Relaxed point defects in MgB2N2 (R-3m)

Each is one defect in a periodic cell, named by the atoms that it adds and removes. Nearby atoms may have rearranged, and its site needn't be the most stable one. Unless it was free, the lattice is the bulk crystal's, which may come from another functional.

One B vacancy (B47Mg24N48), relaxed in r2SCAN+rVV10:
119
Lattice="-2.6538 7.661 5.8957 7.9615 1.5322 -5.8957 -14.5961 -9.9593 -5.8957" pbc="T T T"
B -6.635 -6.898 -9.689
B -9.282 -6.898 -7.976
B -7.962 -4.607 -7.988
B -5.297 -4.608 -7.986
B -2.648 -4.6 -7.985
B 1.309 -2.283 -7.987
N -7.972 -6.127 -7.369
N -6.633 -3.824 -7.385
N -3.974 -3.835 -7.378
N 2.652 -1.531 -7.383
Mg -10.596 -7.667 -5.889
Mg -11.933 -5.368 -5.9
Mg -9.273 -5.377 -5.889
Mg -6.638 -5.334 -5.926
Mg -7.966 -3.06 -5.9
Mg -5.31 -3.063 -5.898
Mg -2.655 -3.044 -5.887
Mg -6.641 -0.764 -5.9
Mg -4.008 -0.778 -5.926
Mg 1.348 -0.778 -5.926
Mg -9.276 -0.773 -5.85
Mg -1.334 -0.703 -5.725
N -2.819 -0.084 -4.479
N 0.16 -0.092 -4.479
N -14.585 -6.912 -4.418
N -11.944 -6.899 -4.423
N -13.25 -4.608 -4.423
N -10.613 -4.593 -4.423
N -5.305 -4.551 -4.42
N -7.991 -4.538 -4.422
N -11.922 -2.299 -4.418
N -9.304 -2.281 -4.418
N -6.66 -2.284 -4.414
N -4.019 -2.324 -4.42
N -1.33 -2.305 -4.421
N -7.984 0.005 -4.418
N -5.373 -0.004 -4.422
N 2.715 -0.011 -4.425
N 1.331 2.304 -4.421
N 3.979 2.304 -4.423
N 6.625 2.304 -4.42
B -13.253 -6.138 -3.814
B -10.597 -6.139 -3.815
B -11.926 -3.84 -3.814
B -9.286 -3.817 -3.81
B -6.651 -3.81 -3.82
B -10.613 -1.53 -3.793
B -7.975 -1.524 -3.798
B -5.334 -1.528 -3.82
B -2.71 -1.483 -3.836
B 0.038 -1.49 -3.837
B -3.97 0.714 -3.834
B 1.309 0.712 -3.837
B -6.645 0.757 -3.81
B 3.985 0.752 -3.814
B -0.07 3.088 -3.836
B 2.631 3.065 -3.817
B 5.296 3.071 -3.804
B -14.581 -3.839 -2.098
B -11.927 -3.834 -2.09
B -9.292 -3.807 -2.081
B -13.261 -1.527 -2.092
B -10.608 -1.522 -2.061
B -7.983 -1.52 -2.061
B -5.33 -1.524 -2.091
B -2.695 -1.521 -2.115
B -4.004 0.739 -2.11
B 1.338 0.738 -2.116
B -9.294 0.754 -2.061
B -6.657 0.758 -2.081
B -2.642 3.098 -2.11
B -0.03 3.094 -2.115
B 2.646 3.066 -2.095
B 1.315 5.37 -2.095
B 3.976 5.369 -2.095
B -1.334 0.77 -1.806
N -13.274 -3.069 -1.489
N -10.612 -3.066 -1.472
N -7.971 -3.06 -1.476
N -11.95 -0.758 -1.473
N -6.644 -0.76 -1.476
N -3.989 -0.764 -1.477
N -1.332 -0.716 -1.543
N -7.958 1.531 -1.472
N -5.297 1.529 -1.483
N -2.617 1.511 -1.541
N -0.046 1.511 -1.543
N 2.636 1.531 -1.489
N -3.972 3.823 -1.483
N -1.333 3.836 -1.477
N 1.312 3.826 -1.485
N 3.97 3.837 -1.479
N 2.651 6.144 -1.485
N 5.3 6.145 -1.489
N -9.295 -0.762 -1.437
Mg -5.342 -0.004 0.008
Mg -2.691 -0.011 0.048
Mg -6.653 2.289 0.009
Mg -3.999 2.309 -0.005
Mg -1.336 2.336 0.048
Mg 1.335 2.299 -0.01
Mg -2.668 4.629 0.008
Mg 0.008 4.595 -0.004
Mg 1.332 6.889 -0.004
Mg 3.984 6.887 -0.01
Mg -10.57 -0.026 0.167
Mg -8.02 -0.025 0.171
N -9.298 0.951 1.417
N -11.954 0.773 1.477
N -5.315 3.069 1.473
N -2.659 3.063 1.473
N -1.286 5.316 1.471
B -10.565 1.549 2.062
B -6.665 3.848 2.076
B -3.993 3.85 2.079
B -1.312 3.834 2.082
B 0.021 6.117 2.071
B -2.624 6.133 3.78
N -1.328 6.896 4.412
